Relaxed crystal structures

Cu3Fe2O6 (Im-3m), relaxed in r2SCAN+U:
{"group": "Im-3m", "cell": {"a": 8.17}, "sites": [["Fe", "8c", 0.25, 0.25, 0.25], ["Cu", "12d", 0.25, 0, 0.5], ["O", "24h", 0, 0.2643, 0.2643]]}
